Relaxed structures: amorphous SiO2/HfO2 with an oxide layer of 50% Gd and 50% Sn

Each slab has the added oxide between SiO2 below and HfO2 above. Learned potentials melted, quenched and relaxed it. DFT then relaxed only its middle, for up to 12 steps.

A slab (Gd4Hf24O110Si24Sn4), relaxed in r2SCAN:
166
Lattice="10.5 0 0 0 10.5 0 0 0 30" pbc="T T F"
O 0.493 5.216 5.46
O 2.573 7.153 5.648
O 10.473 7.84 5.903
O 10.097 2.412 6.063
Si 1.056 6.641 6.085
O 5.292 7.533 6.167
O 3.752 9.564 6.2
O 7.954 8.522 6.313
Si 0.107 3.94 6.452
O 7.368 5.939 6.527
Si 3.743 7.962 6.5
O 5.491 1.182 6.666
Si 6.806 7.455 6.783
O 10.063 10.273 6.79
O 2.925 1.389 6.939
Si 9.496 8.738 6.855
Si 4.159 0.345 7.092
O 8.011 1.134 7.2
Si 9.605 1.288 7.171
O 1.523 3.655 7.156
O 6.892 3.44 7.32
O 9.396 4.462 7.389
Si 6.64 1.864 7.597
Si 7.82 4.749 7.553
O 1.114 6.364 7.677
Si 2.595 2.684 7.829
O 3.906 3.559 8.148
O 3.295 7.754 8.064
O 6.683 7.696 8.395
O 9.544 8.254 8.416
O 5.128 5.672 8.616
O 4.412 10.347 8.628
O 10.08 1.79 8.665
Si 2.109 6.927 8.809
O 7.615 5.301 9.071
O 6.284 1.548 9.163
O 2.072 2.208 9.265
Si 4.027 4.717 9.269
Si 6.416 6.373 9.279
O 0.87 10.293 9.525
O 2.725 5.636 9.577
Si 10.497 8.916 9.612
Si 5.426 0.285 9.799
Si 0.742 1.415 9.751
O 1.184 7.807 9.835
O 6.086 9.37 10.289
O 9.311 9.347 10.649
O 4.515 4.081 10.687
O 6.241 6.829 10.818
O 4.841 0.815 11.224
O 0.504 1.891 11.26
Si 6.13 8.286 11.491
O 7.432 0.771 11.617
Si 8.43 9.984 11.811
O 10.21 4.68 11.944
Si 4.506 3.855 12.297
Si 5.983 1.136 12.354
O 7.496 8.728 12.367
Sn 0.983 3.329 12.613
O 5.064 8.343 12.703
O 5.608 2.672 12.752
O 3.004 3.472 12.804
O 5.118 5.162 13.045
O 9.415 10.4 13.021
O 10.121 7.666 13.225
O 7.781 5.477 13.471
Sn 9.752 5.718 13.599
O 5.992 0.333 13.779
O 0.422 1.956 13.998
Si 9.518 1.175 14.087
Si 6.325 5.36 14.15
O 8.178 2.024 14.186
O 0.821 4.642 14.31
Sn 6.047 8.818 14.38
Sn 9.529 8.676 14.781
O 6.072 6.78 14.996
O 6.165 4.112 15.166
Hf 6.518 2.199 15.341
O 9.722 0.167 15.36
O 7.706 8.992 15.482
O 9.49 6.566 15.573
Gd 2.229 4.392 15.982
O 4.912 1.132 16.066
O 5.061 8.936 16.129
O 3.791 5.805 16.21
O 0.083 8.596 16.546
Gd 0.89 0.589 16.737
O 2.737 9.908 16.714
Si 4.319 10.306 16.754
O 7.488 2.309 16.946
Si 10.398 6.971 16.902
O 1.971 2.424 16.97
Hf 5.201 6.747 16.995
O 1.148 5.989 17.056
O 6.083 5.266 18.083
Gd 8.202 9.347 18.06
O 9.35 7.077 18.178
O 9.593 0.808 18.296
O 3.939 7.552 18.438
O 4.475 10.322 18.375
O 3.456 4.245 18.495
O 6.668 7.714 18.539
O 6.917 0.413 18.769
O 1.637 0.535 18.878
Hf 8.031 2.092 18.867
O 8.547 4.099 18.931
O 1.015 4.171 18.921
O 1.39 7.733 18.866
Hf 2.379 2.579 18.974
Hf 7.775 5.953 19.035
Hf 2.439 5.91 19.074
Hf 2.723 9.276 19.053
O 4.074 2.049 19.894
Gd 5.141 4.13 20.03
O 9.388 9.288 19.962
Hf 0.055 0.544 20.237
Hf 5.446 0.49 20.17
Hf 10.174 4.112 20.345
Hf 10.47 7.631 20.315
Hf 5.279 7.669 20.26
O 3.948 6.03 20.406
O 9.354 2.207 20.45
O 6.624 2.29 20.502
O 9.253 5.986 20.502
O 4.007 9.281 20.534
O 1.321 2.331 20.712
O 1.275 5.902 20.728
O 6.6 5.968 20.667
O 1.326 9.362 20.748
O 6.521 9.278 20.767
O 0.175 0.599 22.348
O 0.176 4.101 22.345
O 0.173 7.6 22.345
O 5.424 0.602 22.352
O 5.425 4.106 22.355
O 5.424 7.602 22.355
O 7.954 0.598 22.539
O 2.706 4.098 22.549
O 7.955 4.099 22.54
O 7.951 7.596 22.547
O 2.704 0.599 22.552
O 2.705 7.601 22.55
Hf 1.592 2.348 22.834
Hf 6.839 2.348 22.83
Hf 1.592 5.849 22.83
Hf 6.837 5.846 22.838
Hf 1.591 9.348 22.833
Hf 6.839 9.349 22.832
Hf 4.178 0.599 23.94
Hf 9.425 0.596 23.931
Hf 4.177 4.098 23.941
Hf 9.427 4.096 23.929
Hf 4.177 7.599 23.942
Hf 9.428 7.595 23.931
O 0.223 2.351 24.305
O 5.474 2.352 24.307
O 0.223 5.846 24.302
O 5.474 5.849 24.317
O 0.224 9.345 24.305
O 5.476 9.351 24.311
O 3.032 2.349 24.366
O 8.281 2.346 24.354
O 3.031 5.849 24.361
O 8.282 5.844 24.359
O 3.033 9.349 24.365
O 8.283 9.35 24.354

A slab (Gd4Hf24O110Si24Sn4), relaxed in r2SCAN:
166
Lattice="10.5 0 0 0 10.5 0 0 0 29" pbc="T T F"
O 1.396 0.926 5.149
O 4.021 1.155 5.19
O 2.792 8.955 5.196
O 6.609 2.054 5.344
O 0.823 3.657 5.454
Si 2.76 0.124 5.609
O 9.337 1.757 5.596
O 4.261 6.503 5.646
O 4.731 3.863 5.719
Si 0.438 2.083 5.839
Si 5.057 2.26 5.877
O 1.676 6.366 6.043
Si 2.963 7.455 6.026
Si 7.914 2.068 6.349
O 9.622 5.495 6.255
Si 0.707 5.04 6.393
Si 5.08 5.308 6.444
O 6.716 5.609 6.457
Si 8.201 5.135 7.026
O 8.079 3.522 7.053
O 2.84 0.066 7.228
O 0.707 1.94 7.421
O 7.493 1.018 7.54
O 5.08 1.998 7.49
O 3.342 8.028 7.503
O 5.368 9.921 7.803
O 1.086 4.467 7.905
O 4.499 5.243 7.973
Si 3.788 9.513 7.996
Si 6.01 0.874 8.219
O 8.447 5.785 8.483
Si 0.792 3.009 8.624
O 9.858 8.086 8.789
O 0.798 10.349 9.268
O 9.966 3.103 9.523
Si 9.001 6.893 9.512
Si 4.411 5.559 9.566
O 3.637 9.515 9.627
O 8.649 10.282 9.586
Si 10.042 9.451 9.659
O 6.103 0.661 9.818
O 1.942 2.728 9.803
O 3.551 6.896 10.041
O 5.914 5.787 10.071
O 7.699 7.662 10.158
O 3.864 4.262 10.357
Si 7.577 0.537 10.514
O 7.863 2.108 10.633
O 9.802 6.242 10.702
Si 3.936 8.316 10.777
Gd 1.999 0.54 10.853
Si 9.331 2.674 10.957
Si 2.475 3.803 11.044
Si 6.579 6.908 11.02
O 10.327 9.026 11.248
O 5.446 8.052 11.352
O 1.634 5.032 11.518
O 10.222 1.481 11.64
O 8.967 3.932 11.882
O 2.989 8.992 11.892
O 7.785 10.348 11.98
O 2.542 2.753 12.313
O 7.227 6.098 12.268
Gd 0.503 6.645 12.353
O 4.995 0.336 12.886
Si 8.141 4.898 12.873
Hf 10.092 10.198 12.858
O 1.513 0.236 13.024
O 9.367 5.557 13.724
O 0.359 8.483 13.745
Hf 3.36 10.173 13.724
Sn 6.786 10.429 13.711
O 7.167 4.003 13.822
Si 2.308 3.135 13.982
O 3.678 8.323 14.403
O 8.827 10.134 14.367
O 0.754 3.346 14.488
O 3.292 4.292 14.463
O 2.921 1.704 14.639
O 6.4 8.747 14.635
O 7.325 1.508 14.863
O 1.177 6.1 15.018
Si 7.11 3.097 15.16
Si 4.957 8.657 15.419
Sn 10.183 4.821 15.476
O 4.598 10.319 15.544
Sn 0.426 7.947 15.616
O 5.748 3.119 15.987
O 8.487 3.574 16.017
Gd 3.346 5.954 16.043
O 9.272 6.859 16.042
Hf 4.096 1.958 16.236
O 4.954 7.479 16.483
Gd 8.685 0.211 16.554
O 2.069 7.812 16.762
O 0.127 9.6 16.826
O 3.285 3.485 17.204
O 7.871 8.714 17.335
O 3.294 0.79 17.577
O 7.685 5.83 17.621
Si 8.584 7.23 17.589
O 10.359 4.69 17.659
O 9.859 1.762 17.761
O 6.979 0.591 18.122
Sn 8.755 3.556 18.16
O 10.177 7.397 18.224
O 3.297 5.78 18.293
Hf 1.34 8.737 18.369
O 6.847 3.608 18.744
O 3.305 8.927 18.945
Hf 3.306 3.802 19.135
Hf 6.998 9.127 19.193
Hf 3.434 0.511 19.443
O 8.089 7.415 19.375
O 1.931 2.22 19.541
O 4.671 2.248 19.514
Hf 6.819 5.763 19.452
Hf 0.116 5.926 19.541
O 5.614 7.495 19.491
Hf 0.09 1.43 19.625
Hf 6.685 1.74 19.679
Hf 3.663 7.06 19.697
O 1.554 7.352 19.834
O 1.326 10.27 19.823
O 8.745 2.326 19.922
O 8.79 4.981 19.99
O 5.352 10.269 20.042
O 1.621 4.724 20.051
O 4.946 4.964 20.058
O 8.511 10.084 20.068
O 10.377 0.891 21.649
O 10.382 6.142 21.649
O 3.387 0.891 21.651
O 6.877 0.891 21.652
O 3.385 6.14 21.65
O 6.879 6.141 21.65
O 3.384 3.61 21.84
O 6.886 3.611 21.842
O 10.382 3.611 21.838
O 3.381 8.861 21.85
O 6.875 8.86 21.851
O 10.377 8.862 21.853
Hf 1.633 4.725 22.127
Hf 5.134 4.728 22.127
Hf 8.633 4.726 22.129
Hf 1.629 9.973 22.134
Hf 5.129 9.978 22.139
Hf 8.626 9.974 22.136
Hf 3.381 2.139 23.234
Hf 6.881 2.14 23.236
Hf 10.38 2.138 23.233
Hf 3.38 7.386 23.239
Hf 6.876 7.385 23.24
Hf 10.378 7.385 23.239
O 1.629 0.839 23.606
O 5.13 0.843 23.615
O 8.627 0.84 23.608
O 1.629 6.086 23.605
O 5.13 6.088 23.609
O 8.63 6.088 23.607
O 1.63 3.281 23.652
O 5.132 3.285 23.654
O 8.634 3.283 23.658
O 1.629 8.529 23.661
O 5.126 8.532 23.668
O 8.625 8.529 23.663

A slab (Gd4Hf24O110Si24Sn4), relaxed in r2SCAN:
166
Lattice="10.5 0 0 0 10.5 0 0 0 29" pbc="T T F"
O 1.267 0.123 5.065
O 2.345 2.781 5.237
O 0.49 7.967 5.17
O 6.557 0.323 5.26
O 9.202 10.196 5.306
O 3.813 0.568 5.377
O 9.549 5.747 5.558
Si 0.176 9.542 5.638
Si 2.338 1.19 5.695
O 1.743 5.409 5.723
O 5.148 8.707 5.666
O 7.135 4.186 5.883
Si 5.132 10.328 5.923
O 4.388 4.452 5.951
Si 0.481 6.482 5.956
O 7.004 6.656 5.979
Si 2.765 4.144 6.093
Si 7.849 10.387 6.191
Si 8.097 5.47 6.259
Si 6.256 7.944 6.598
Si 5.749 4.013 6.774
O 7.51 8.94 6.862
O 1.971 1.234 7.278
O 5.652 2.505 7.328
O 0.181 9.492 7.252
O 5.297 0.058 7.548
O 7.8 0.941 7.452
O 0.517 6.892 7.53
O 2.685 3.723 7.663
O 8.501 5.274 7.834
O 5.387 7.601 7.928
Si 6.307 1.23 8.1
O 5.978 4.854 8.164
Si 0.326 8.301 8.32
Si 2.272 2.344 8.408
Si 7.353 5.096 9.002
O 9.389 8.181 9.088
O 0.94 2.744 9.209
Si 5.332 8.364 9.415
O 3.335 1.659 9.495
O 1.41 8.551 9.515
O 6.41 1.509 9.652
O 6.854 8.893 9.662
O 4.468 9.72 9.733
O 9.029 1.954 9.875
O 7.478 6.434 9.856
O 0.408 0.327 9.957
Si 8.103 7.917 10.006
O 7.45 3.903 10.095
Si 0.078 1.878 10.273
Si 7.603 2.332 10.413
Si 3.795 0.455 10.504
O 4.78 7.274 10.487
Si 1.146 9.637 10.725
O 2.547 10.256 11.298
O 8.423 8.133 11.551
O 4.654 1.059 11.802
O 0.385 2.333 11.758
O 7.359 1.762 11.917
O 0.302 9.141 11.989
O 2.34 6.533 12.312
Sn 4.158 7.228 12.328
Si 5.886 1.864 12.574
O 5.681 3.447 12.631
Si 9.6 8.236 12.647
O 10.282 6.763 12.837
O 4.418 8.872 13.331
Gd 1.444 3.011 13.449
O 5.171 5.931 13.361
Si 1.244 6.611 13.517
O 3.365 3.905 13.606
Si 4.875 4.375 13.715
O 8.957 8.739 14.007
O 5.793 1.149 14.051
Hf 4.047 0.054 14.215
O 1.128 5.191 14.348
O 2.417 1.157 14.414
O 1.635 7.874 14.453
O 5.516 4.048 15.187
O 0.562 2.886 15.561
Gd 7.995 8.034 15.783
O 6.963 6.109 16.121
O 4.335 10.353 16.095
Gd 6.885 1.317 16.218
O 0.95 10.049 16.245
Sn 1.512 4.625 16.278
Hf 1.635 1.373 16.355
Si 6.535 4.592 16.358
O 9.854 6.993 16.398
Sn 1.121 8.097 16.366
O 7.636 3.368 16.477
O 8.278 10.184 16.523
O 2.884 3.165 16.638
O 2.253 6.432 16.709
O 5.584 4.566 17.761
O 0.29 4.703 17.909
O 0.163 1.508 17.964
O 5.437 1.45 17.965
O 5.506 8.516 17.977
O 2.768 8.633 18.028
O 2.819 1.18 18.147
Gd 4.101 6.701 18.144
O 8.174 8.251 18.215
O 0.171 8.441 18.23
Sn 4.242 10.105 18.215
O 8.115 1.464 18.312
Hf 4.05 3.066 18.432
O 8.3 4.929 18.418
Hf 9.29 10.139 18.351
Hf 9.328 3.145 18.502
O 3.042 4.793 18.538
Hf 9.438 6.623 18.468
Hf 6.748 4.89 19.732
O 5.671 6.563 19.738
Hf 6.727 8.354 19.666
Hf 1.438 1.334 19.753
Hf 6.679 1.408 19.762
Hf 1.514 4.875 19.77
O 0.368 6.543 19.845
Hf 1.567 8.46 19.752
O 0.306 3.147 19.922
O 5.575 3.164 19.892
O 0.283 10.216 19.886
O 5.565 10.189 19.854
O 2.869 2.943 20.145
O 2.839 6.786 20.141
O 8.094 10.102 20.072
O 8.121 3.123 20.186
O 8.142 6.686 20.203
O 2.83 10.121 20.186
O 1.708 1.384 21.822
O 6.954 1.389 21.828
O 1.699 4.888 21.826
O 6.951 4.883 21.813
O 1.701 8.378 21.828
O 6.954 8.379 21.821
O 4.232 1.382 22.021
O 9.481 1.386 22.016
O 4.226 4.883 22.014
O 9.479 4.886 22.025
O 4.229 8.382 22.016
O 9.48 8.387 22.029
Hf 3.116 3.133 22.305
Hf 8.365 3.136 22.306
Hf 3.111 6.633 22.31
Hf 8.367 6.635 22.306
Hf 3.117 10.132 22.307
Hf 8.368 10.136 22.311
Hf 0.451 1.385 23.405
Hf 5.7 1.383 23.41
Hf 0.45 4.885 23.413
Hf 5.702 4.883 23.398
Hf 0.452 8.384 23.415
Hf 5.7 8.38 23.403
O 1.745 3.136 23.778
O 4.554 3.134 23.831
O 6.994 3.14 23.778
O 9.803 3.133 23.835
O 1.744 6.635 23.788
O 4.553 6.633 23.83
O 6.993 6.63 23.774
O 9.802 6.636 23.84
O 1.745 10.135 23.778
O 4.554 10.131 23.834
O 6.993 10.132 23.779
O 9.805 10.142 23.84

A slab (Gd4Hf24O110Si24Sn4), relaxed in r2SCAN:
166
Lattice="10.5 0 0 0 10.5 0 0 0 30" pbc="T T F"
O 7.506 3.908 5.404
O 5.923 6.235 5.594
O 10.264 2.8 5.681
Si 8.931 3.667 6.19
O 4.933 3.802 6.237
Si 6.281 4.722 6.165
O 3.517 6.931 6.223
O 5.306 8.948 6.236
O 1.143 0.468 6.312
O 2.437 2.69 6.318
O 4.754 1.205 6.529
O 9.44 5.187 6.5
Si 5.055 7.336 6.459
Si 0.943 2.064 6.597
O 1.452 8.335 6.718
Si 3.985 2.627 6.866
O 1.377 5.684 7.043
Si 2.263 7.018 7.226
Si 4.836 10.209 7.194
Si 1.723 9.815 7.296
O 8.547 2.899 7.573
O 3.308 9.922 7.622
O 6.855 5.044 7.654
Si 10.419 5.594 7.721
O 5.298 7.05 8.047
O 0.447 2.175 8.166
O 3.798 2.827 8.471
O 10.167 6.987 8.498
O 5.816 10.239 8.5
Si 6.586 6.3 8.639
O 7.691 7.498 8.704
O 1.031 9.946 8.718
Si 9.658 3 8.752
O 2.628 7.058 8.806
O 10.247 4.505 8.904
O 6.082 2.368 9.409
Si 4.983 3.589 9.524
O 5.644 5.128 9.606
Si 9.018 7.307 9.607
Si 5.906 0.784 9.755
Si 0.463 9.441 10.146
O 9.16 2.579 10.207
O 9.484 8.726 10.196
Si 2.718 7.388 10.389
O 4.471 0.484 10.499
O 8.473 6.08 10.549
O 4.04 8.313 10.726
O 1.437 8.319 10.78
O 7.049 0.467 10.886
O 4.398 3.55 11.077
O 0.387 0.16 11.177
O 2.575 6.12 11.331
Si 4.24 9.72 11.495
O 0.921 3.088 11.611
Si 9.845 2.918 11.673
Si 8.108 5.444 12.069
O 6.648 4.679 12.166
O 9.184 4.259 12.307
Si 5.42 3.639 12.444
Gd 2.476 4.297 12.404
O 2.981 10.061 12.413
Si 6.527 0.604 12.452
O 5.529 9.752 12.495
O 9.416 1.658 12.626
O 5.945 2.111 12.631
Si 10.345 0.34 12.695
O 8.298 6.694 13.028
O 9.756 9.492 13.365
O 4.361 4.034 13.569
O 1.092 0.646 13.745
O 7.35 0.305 13.773
Sn 0.795 7.231 13.83
Si 2.42 10.201 13.896
O 1.978 5.691 14.208
Gd 7.719 8.533 14.202
O 1.88 8.749 14.432
O 3.339 0.31 15.034
O 9.873 7.536 15.169
O 1.483 3.193 15.365
O 6.374 7.421 15.411
O 9.58 1.771 15.621
Gd 7.367 1.324 15.834
Gd 10.349 10.004 15.761
Sn 2.723 4.71 16.004
O 8.236 9.862 16.076
Si 0.351 2.452 16.349
O 5.128 1.876 16.528
O 4.679 5.032 16.48
Hf 3.262 1.235 16.799
O 8.484 5.485 16.79
O 1.185 1.097 16.898
O 1.288 5.648 17.016
Hf 6.773 6.651 17.088
Sn 10.069 6.791 17.082
O 7.285 3.095 17.238
O 0.658 8.564 17.288
O 2.977 3.193 17.538
O 10.342 3.359 17.609
Sn 5.262 3.559 17.765
O 8.393 7.785 17.791
O 3.308 10.385 18.216
Hf 8.439 4.075 18.498
O 5.828 7.679 18.545
O 9.887 0.208 18.728
O 6.565 5.136 18.654
Hf 1.334 4.426 18.946
O 10.027 5.579 18.852
O 6.607 10.336 18.87
O 3.079 5.331 18.957
Hf 1.302 9.598 18.985
Hf 8.407 9.339 19.144
O 5.405 2.581 19.446
Hf 4.716 9.261 19.382
O 2.756 8.3 19.508
O 10.371 8.355 19.739
O 8.319 2.517 19.816
O 0.761 2.957 20.103
Hf 6.54 1.31 20.359
Hf 10.063 1.441 20.412
Hf 6.373 6.494 20.362
Hf 3.194 6.564 20.459
Hf 9.734 6.692 20.535
O 7.979 7.854 20.474
O 1.1 0.091 20.739
O 4.947 0.075 20.841
O 8.191 5.316 20.777
O 1.22 5.691 20.759
O 4.849 7.852 20.794
O 8.305 0.12 20.873
O 4.805 5.344 20.917
O 2.997 1.293 22.512
O 6.497 1.297 22.512
O 9.998 1.292 22.514
O 2.996 6.54 22.496
O 6.493 6.544 22.496
O 9.999 6.541 22.5
O 2.997 4.011 22.697
O 6.498 4.016 22.699
O 10.001 4.011 22.695
O 2.996 9.266 22.704
O 6.498 9.269 22.707
O 9.996 9.265 22.703
Hf 1.249 5.128 22.978
Hf 4.747 5.127 22.978
Hf 8.25 5.127 22.976
Hf 1.247 10.38 22.995
Hf 4.747 10.38 22.994
Hf 8.248 10.381 22.997
Hf 2.997 2.543 24.095
Hf 6.499 2.545 24.094
Hf 9.999 2.545 24.094
Hf 2.996 7.787 24.085
Hf 6.496 7.787 24.085
Hf 9.996 7.789 24.087
O 8.245 6.493 24.449
O 1.25 1.246 24.471
O 4.748 1.245 24.47
O 8.248 1.248 24.471
O 1.247 3.69 24.513
O 4.746 3.688 24.511
O 8.251 3.69 24.509
O 1.25 6.491 24.455
O 4.745 6.49 24.453
O 1.245 8.933 24.517
O 4.745 8.931 24.515
O 8.247 8.933 24.518

A slab (Gd4Hf24O110Si24Sn4), relaxed in r2SCAN:
166
Lattice="10.5 0 0 0 10.5 0 0 0 29" pbc="T T F"
O 0.204 5.249 5.072
O 2.096 7.242 5.205
O 9.776 2.42 5.326
O 10 7.893 5.427
O 7.37 8.236 5.41
O 7.091 1.838 5.472
O 4.869 7.239 5.541
O 8.949 10.359 5.536
Si 0.604 6.722 5.692
Si 10.411 3.842 5.909
Si 8.625 1.405 5.958
Si 3.409 7.758 6.05
Si 8.78 8.806 6.008
O 4.255 3.054 6.077
O 3.461 9.398 6.074
Si 6.324 7.329 6.263
Si 5.748 2.313 6.359
O 1.421 3.504 6.491
O 7.015 5.874 6.452
O 9.135 4.276 6.821
O 5.224 0.851 6.881
Si 2.862 2.906 6.998
Si 3.783 0.12 7.105
O 2.651 1.291 7.068
O 6.499 3.457 7.231
Si 7.624 4.631 7.276
O 0.657 6.54 7.309
O 3.221 7.095 7.528
O 8.755 1.414 7.601
O 6.136 8.044 7.726
O 8.639 8.682 7.657
Si 1.826 6.92 8.351
O 3.176 3.6 8.457
Si 7.291 8.768 8.616
O 3.758 9.966 8.566
O 7.843 4.937 8.839
O 7.026 10.352 8.864
Si 8.042 1.111 9.051
O 1.713 8.294 9.221
O 2.007 5.71 9.434
O 7.158 2.406 9.526
Si 2.655 9.593 9.69
Si 2.606 4.245 9.825
Si 7.438 3.918 10.05
O 7.468 8.037 10.035
O 1.609 0.199 10.138
O 9.052 0.773 10.234
O 1.377 3.336 10.442
O 6.151 4.496 10.838
O 3.662 9.311 10.945
O 3.683 4.12 11.03
O 8.577 3.876 11.192
O 4.026 6.854 11.447
Gd 0.046 0.112 11.541
Si 7.647 8.341 11.626
Si 0.85 3.564 11.95
O 9.224 8.602 11.967
Hf 5.503 5.831 12.06
Si 3.433 8.212 12.093
O 6.776 9.635 12.073
O 0.313 5.025 12.188
O 10.377 2.327 12.389
O 7.07 7.002 12.367
O 1.877 8.171 12.5
Gd 4.205 2.698 12.572
Gd 0.116 7.018 12.724
O 6.478 2.18 12.937
Sn 8.455 2.879 12.878
O 2.983 0.823 13.035
O 2.043 3.342 13.126
O 4.389 8.44 13.43
Sn 6.817 0.273 13.635
O 8.671 0.995 13.708
O 4.785 4.882 13.668
O 0.592 10.206 13.913
Si 2.078 0.323 14.239
O 8.631 4.324 14.212
O 5.151 0.194 14.64
Si 1.821 3.154 14.764
O 10.292 6.472 14.84
Si 4.361 9.285 14.804
O 2.714 6.252 14.928
Si 3.892 5.174 15.053
O 1.709 1.596 15.197
O 0.555 3.982 15.217
Si 9.747 4.963 15.211
O 2.785 9.611 15.163
O 7.754 9.622 15.238
Hf 9.665 0.03 15.342
O 3.262 3.65 15.287
O 5.009 8.455 16.041
Gd 1.484 7.543 16.221
O 4.797 5.451 16.334
O 9.714 1.566 16.435
O 10.324 9.111 16.538
O 9.23 5.053 16.721
Sn 6.872 8.623 16.766
O 8.273 7.806 17.851
O 3.037 7.376 17.964
O 6.141 9.984 18.009
O 0.444 6.925 18.197
O 0.826 3.572 18.29
O 5.9 3.853 18.29
Hf 4.76 5.433 18.296
O 5.823 7.193 18.276
O 3.409 10.489 18.251
Hf 10.118 1.815 18.365
O 0.742 0.077 18.495
Hf 9.886 5.052 18.554
Hf 4.317 8.866 18.59
Hf 9.823 9.044 18.636
O 8.72 0.344 18.708
O 8.779 3.223 18.911
O 3.065 5.205 19.382
O 8.272 5.571 19.631
Hf 1.85 7.07 19.721
Hf 2.247 0.268 19.837
Hf 7.056 3.721 19.803
Sn 7.052 10.484 19.794
O 3.143 2.033 19.872
Hf 7.149 7.181 19.86
Hf 1.995 3.554 19.983
O 2.951 8.785 20.097
O 8.225 8.847 20.132
O 6.426 1.815 20.247
O 0.442 8.583 20.205
O 0.601 1.902 20.27
O 0.632 5.357 20.267
O 5.816 5.473 20.251
O 5.658 8.905 20.254
O 4.056 0.109 21.859
O 9.308 0.111 21.858
O 4.056 3.61 21.86
O 9.307 3.609 21.855
O 4.057 7.108 21.857
O 9.306 7.115 21.857
O 1.334 7.115 22.049
O 1.335 0.114 22.052
O 6.585 0.107 22.057
O 1.335 3.613 22.054
O 6.583 3.606 22.054
O 6.584 7.111 22.055
Hf 0.221 1.863 22.34
Hf 5.47 1.857 22.344
Hf 0.221 5.364 22.337
Hf 5.471 5.358 22.342
Hf 0.218 8.864 22.338
Hf 5.47 8.859 22.343
Hf 2.804 0.111 23.444
Hf 8.058 0.108 23.445
Hf 2.807 3.611 23.445
Hf 8.057 3.608 23.441
Hf 2.804 7.112 23.441
Hf 8.057 7.111 23.443
O 4.101 1.859 23.817
O 9.352 1.862 23.814
O 4.103 5.363 23.817
O 9.353 5.363 23.811
O 4.095 8.859 23.811
O 9.348 8.864 23.813
O 1.659 1.863 23.869
O 6.91 1.859 23.871
O 1.661 5.364 23.864
O 6.912 5.358 23.866
O 1.654 8.863 23.868
O 6.906 8.86 23.876
